Relaxed structures: Fr5PtPoO2

One point defect at a time was put into Fr5PtPoO2: O vacancy; Pt vacancy. The perfect cell has 36 atoms. In each cell the atoms and the lattice relaxed.

Fr5PtPoO2 (P4/mmm), relaxed in r2SCAN (VASP):
{"group": "P4/mmm", "cell": {"a": 6.131, "c": 9.969}, "sites": [["Fr", "1a", 0, 0, 0], ["Fr", "4i", 0, 0.5, 0.2796], ["O", "2g", 0, 0, 0.3051], ["Po", "1c", 0.5, 0.5, 0], ["Pt", "1b", 0, 0, 0.5]]}

Fr5PtPoO2 (P4/mmm), relaxed in PBEsol (VASP):
{"group": "P4/mmm", "cell": {"a": 6.027, "c": 9.802}, "sites": [["Fr", "1a", 0, 0, 0], ["Fr", "4i", 0, 0.5, 0.2783], ["O", "2g", 0, 0, 0.3031], ["Po", "1c", 0.5, 0.5, 0], ["Pt", "1b", 0, 0, 0.5]]}

A neutral O vacancy in Fr5PtPoO2 (P4/mmm), 36-atom cell, relaxed in r2SCAN (VASP):
{"group": "I4mm", "cell": {"a": 12.278, "c": 19.863}, "sites": [["Fr", "2a", 0, 0, 0.499], ["Fr", "2a", 0, 0, 0.9919], ["Fr", "4b", 0, 0.5, 0.4985], ["Fr", "8d", 0, 0.248, 0.6399], ["Fr", "8d", 0, 0.2517, 0.8581], ["Fr", "8d", 0, 0.2537, 0.3594], ["Fr", "8d", 0, 0.2614, 0.1425], ["O", "2a", 0, 0, 0.3495], ["O", "2a", 0, 0, 0.6521], ["O", "2a", 0, 0, 0.8497], ["O", "4b", 0, 0.5, 0.1505], ["O", "4b", 0, 0.5, 0.3491], ["Po", "8c", 0.2475, 0.2475, 0.0015], ["Pt", "2a", 0, 0, 0.2536], ["Pt", "2a", 0, 0, 0.7508], ["Pt", "4b", 0, 0.5, 0.25]]}

A neutral O vacancy in Fr5PtPoO2 (P4/mmm), 36-atom cell, relaxed in PBEsol (VASP):
{"group": "I4mm", "cell": {"a": 12.053, "c": 19.501}, "sites": [["Fr", "2a", 0, 0, 0.4985], ["Fr", "2a", 0, 0, 0.9935], ["Fr", "4b", 0, 0.5, 0.4989], ["Fr", "8d", 0, 0.2487, 0.6391], ["Fr", "8d", 0, 0.2516, 0.8593], ["Fr", "8d", 0, 0.2517, 0.3592], ["Fr", "8d", 0, 0.2576, 0.1426], ["O", "2a", 0, 0, 0.3491], ["O", "2a", 0, 0, 0.6511], ["O", "2a", 0, 0, 0.8505], ["O", "4b", 0, 0.5, 0.1501], ["O", "4b", 0, 0.5, 0.35], ["Po", "8c", 0.2478, 0.2478, 0.0014], ["Pt", "2a", 0, 0, 0.2504], ["Pt", "2a", 0, 0, 0.7507], ["Pt", "4b", 0, 0.5, 0.2501]]}

A neutral Pt vacancy in Fr5PtPoO2 (P4/mmm), 36-atom cell, relaxed in r2SCAN (VASP):
{"group": "I4/mmm", "cell": {"a": 12.154, "c": 20.448}, "sites": [["Fr", "4d", 0, 0.5, 0.25], ["Fr", "4e", 0, 0, 0.2542], ["Fr", "16n", 0, 0.2365, 0.1114], ["Fr", "16n", 0, 0.2519, 0.3884], ["O", "4e", 0, 0, 0.1167], ["O", "4e", 0, 0, 0.4066], ["O", "8g", 0, 0.5, 0.0937], ["Po", "8f", 0.25, 0.25, 0.25], ["Pt", "2b", 0, 0, 0.5], ["Pt", "4c", 0, 0.5, 0]]}

A neutral Pt vacancy in Fr5PtPoO2 (P4/mmm), 36-atom cell, relaxed in PBEsol (VASP):
{"group": "I4/mmm", "cell": {"a": 11.939, "c": 20.092}, "sites": [["Fr", "4d", 0, 0.5, 0.25], ["Fr", "4e", 0, 0, 0.2536], ["Fr", "16n", 0, 0.2373, 0.1117], ["Fr", "16n", 0, 0.2513, 0.3876], ["O", "4e", 0, 0, 0.1154], ["O", "4e", 0, 0, 0.4053], ["O", "8g", 0, 0.5, 0.0949], ["Po", "8f", 0.25, 0.25, 0.25], ["Pt", "2b", 0, 0, 0.5], ["Pt", "4c", 0, 0.5, 0]]}
